Relaxed crystal structures

YHf2N2 (Immm), relaxed in r2SCAN:
{"group": "Immm", "cell": {"a": 3.35, "b": 4.433, "c": 10.38}, "sites": [["Y", "2a", 0, 0, 0], ["Hf", "4i", 0, 0, 0.3151], ["N", "4j", 0.5, 0, 0.1747]]}

YZr2N2 (Immm), relaxed in r2SCAN:
{"group": "Immm", "cell": {"a": 3.389, "b": 4.515, "c": 10.43}, "sites": [["Y", "2a", 0, 0, 0], ["Zr", "4i", 0, 0, 0.313], ["N", "4j", 0.5, 0, 0.1712]]}

LaTi2N2 (Immm), relaxed in r2SCAN:
{"group": "Immm", "cell": {"a": 3.308, "b": 4.082, "c": 11.328}, "sites": [["La", "2a", 0, 0, 0], ["Ti", "4i", 0, 0, 0.2939], ["N", "4j", 0.5, 0, 0.1834]]}
